Relaxed structures: I4/mmm In(110) on F-43m BeSe(110)

10 cells of In(110) on 6 of BeSe(110), with [2-2-1] along [001]; the film is strained by +3.8% and −1.6% in the plane and −1.8% along its normal. The learned potential PET-MAD placed the film on the substrate, for up to three pairs of terminations. DFT then relaxed up to 6 Å on each side of the interface, with the rest of the substrate held and the rest of the film rigid, and the same atoms of each slab alone.

The interface (Be60In50Se60), relaxed in r2SCAN+rVV10:
170
Lattice="0 10.311 0 -10.9365 0 0 0 0 43.2" pbc="T T F"
Se -10.934 1.208 7.518
Se -7.289 1.208 7.518
Se -3.643 1.208 7.518
Se -10.934 6.363 7.518
Se -7.289 6.363 7.518
Se -3.643 6.363 7.518
Be -9.112 2.209 8.066
Be -5.466 2.209 8.066
Be -1.821 2.209 8.066
Be -9.112 7.365 8.066
Be -5.466 7.365 8.066
Be -1.821 7.365 8.066
Be -10.934 0.011 9.396
Be -7.288 0.011 9.396
Be -3.643 0.011 9.396
Be -10.934 5.167 9.396
Be -7.288 5.167 9.396
Be -3.643 5.167 9.396
Se -9.112 3.871 9.459
Se -5.467 3.871 9.459
Se -1.821 3.871 9.459
Se -9.112 9.027 9.459
Se -5.467 9.027 9.459
Se -1.821 9.027 9.459
Se -7.29 1.28 11.266
Se -3.645 1.28 11.266
Se 0.001 1.28 11.266
Be -9.112 2.573 11.287
Be -5.467 2.573 11.287
Be -1.821 2.573 11.287
Se -7.29 6.436 11.266
Se -3.645 6.436 11.266
Se 0.001 6.436 11.266
Be -9.112 7.729 11.287
Be -5.467 7.729 11.287
Be -1.821 7.729 11.287
Be -7.291 0 13.087
Be -3.646 0 13.087
Be 0 0 13.087
Se -9.114 3.867 13.087
Se -5.468 3.867 13.087
Se -1.823 3.867 13.087
Be -7.291 5.155 13.087
Be -3.646 5.155 13.087
Be 0 5.155 13.087
Se -9.114 9.022 13.087
Se -5.468 9.022 13.087
Se -1.823 9.022 13.087
Se -7.291 1.289 14.91
Se -3.646 1.289 14.91
Se 0 1.289 14.91
Be -9.114 2.578 14.91
Be -5.468 2.578 14.91
Be -1.823 2.578 14.91
Se -7.291 6.444 14.91
Se -3.646 6.444 14.91
Se 0 6.444 14.91
Be -9.114 7.733 14.91
Be -5.468 7.733 14.91
Be -1.823 7.733 14.91
Be -7.291 0 16.732
Be -3.646 0 16.732
Be 0 0 16.732
Se -9.114 3.867 16.732
Se -5.468 3.867 16.732
Se -1.823 3.867 16.732
Be -7.291 5.155 16.732
Be -3.646 5.155 16.732
Be 0 5.155 16.732
Se -9.114 9.022 16.732
Se -5.468 9.022 16.732
Se -1.823 9.022 16.732
Se -7.291 1.289 18.555
Se -3.646 1.289 18.555
Se 0 1.289 18.555
Be -9.114 2.578 18.555
Be -5.468 2.578 18.555
Be -1.823 2.578 18.555
Se -7.291 6.444 18.555
Se -3.646 6.444 18.555
Se 0 6.444 18.555
Be -9.114 7.733 18.555
Be -5.468 7.733 18.555
Be -1.823 7.733 18.555
Be -3.652 5.146 20.35
Be -7.285 0.005 20.376
Be -3.647 0.006 20.379
Se -9.116 3.866 20.362
Se -5.469 3.866 20.378
Se -1.822 3.868 20.371
Be -10.933 5.152 20.366
Be -7.289 5.155 20.379
Se -9.106 9.026 20.37
Se -5.468 9.026 20.372
Se -1.826 9.027 20.357
Be 0.001 10.307 20.379
Se -7.28 1.323 22.19
Se -3.643 1.31 22.203
Se -0.01 1.275 22.216
Be -9.126 2.554 22.165
Be -5.458 2.611 22.236
Be -1.811 2.562 22.186
Se -7.284 6.441 22.218
Se -10.931 6.469 22.178
Se -3.658 6.466 22.173
Be -9.098 7.73 22.185
Be -5.493 7.739 22.193
Be -1.821 7.732 22.159
Be -3.647 4.866 23.613
Be -7.247 5.019 23.917
Be -10.908 5.076 23.863
Be -7.314 10.289 23.922
Be -3.636 10.253 23.932
Se -9.102 3.83 23.951
Se -1.789 3.844 24.02
Se -9.112 9.03 23.981
Se -1.859 8.967 23.971
Se -5.486 9.066 23.982
Be -0.027 10.194 23.954
Se -5.431 3.799 24.127
In -2.376 7.239 26.235
In -3.628 1.091 26.328
In -7.169 1.342 26.308
In -7.446 5.956 26.34
In -10.55 6.242 26.312
In -0.336 0.756 26.392
In -5.25 7.943 26.559
In -9.832 3.295 26.714
In -2.759 4.116 26.847
In -8.7 8.819 26.829
In -7.527 3.714 28.524
In -0.245 8.134 28.633
In -3.107 9.151 28.646
In -4.843 2.54 28.686
In -6.166 9.995 28.769
In -9.409 0.782 28.928
In -1.694 1.693 28.896
In -4.26 5.891 28.912
In -0.63 4.926 28.999
In -7.445 6.883 29.135
In -4.096 0.722 31.13
In -7.377 1.753 31.13
In -10.658 2.784 31.13
In -3.002 3.815 31.13
In -6.284 4.846 31.13
In -9.564 5.878 31.13
In -1.909 6.909 31.13
In -5.19 7.94 31.13
In -8.471 8.971 31.13
In -0.815 10.002 31.13
In -9.566 0.716 33.419
In -1.91 1.747 33.419
In -5.191 2.778 33.419
In -8.472 3.809 33.419
In -0.816 4.84 33.419
In -4.097 5.871 33.419
In -7.378 6.902 33.419
In -10.659 7.933 33.419
In -3.004 8.964 33.419
In -6.285 9.995 33.419
In -4.098 0.718 35.732
In -7.378 1.749 35.732
In -10.659 2.78 35.732
In -3.004 3.811 35.732
In -6.285 4.842 35.732
In -9.566 5.873 35.732
In -1.91 6.905 35.732
In -5.191 7.936 35.732
In -8.472 8.967 35.732
In -0.817 9.998 35.732

The strained slab of I4/mmm In(110) alone (In50), relaxed in r2SCAN+rVV10:
50
Lattice="0 10.311 0 -10.9365 0 0 0 0 22.4" pbc="T T F"
In -4.085 0.801 6.599
In -7.366 1.832 6.599
In -10.647 2.863 6.599
In -2.991 3.894 6.599
In -6.272 4.925 6.599
In -9.553 5.956 6.599
In -1.898 6.987 6.599
In -5.179 8.018 6.599
In -8.46 9.05 6.599
In -0.804 10.081 6.599
In -9.553 0.8 8.911
In -1.897 1.831 8.911
In -5.178 2.862 8.911
In -8.459 3.893 8.911
In -0.803 4.925 8.911
In -4.084 5.956 8.911
In -7.365 6.987 8.911
In -10.646 8.018 8.911
In -2.991 9.049 8.911
In -6.272 10.08 8.911
In -4.083 0.802 11.2
In -7.363 1.833 11.2
In -10.645 2.864 11.2
In -2.989 3.895 11.2
In -6.27 4.926 11.2
In -9.551 5.957 11.2
In -1.895 6.988 11.2
In -5.176 8.02 11.2
In -8.457 9.051 11.2
In -0.802 10.082 11.2
In -9.552 0.795 13.489
In -1.897 1.826 13.489
In -5.177 2.857 13.489
In -8.458 3.889 13.489
In -0.803 4.92 13.489
In -4.084 5.951 13.489
In -7.365 6.982 13.489
In -10.646 8.013 13.489
In -2.99 9.044 13.489
In -6.271 10.075 13.489
In -4.084 0.798 15.801
In -7.365 1.829 15.801
In -10.646 2.86 15.801
In -2.99 3.891 15.801
In -6.271 4.922 15.801
In -9.552 5.953 15.801
In -1.897 6.984 15.801
In -5.178 8.015 15.801
In -8.458 9.046 15.801
In -0.803 10.078 15.801
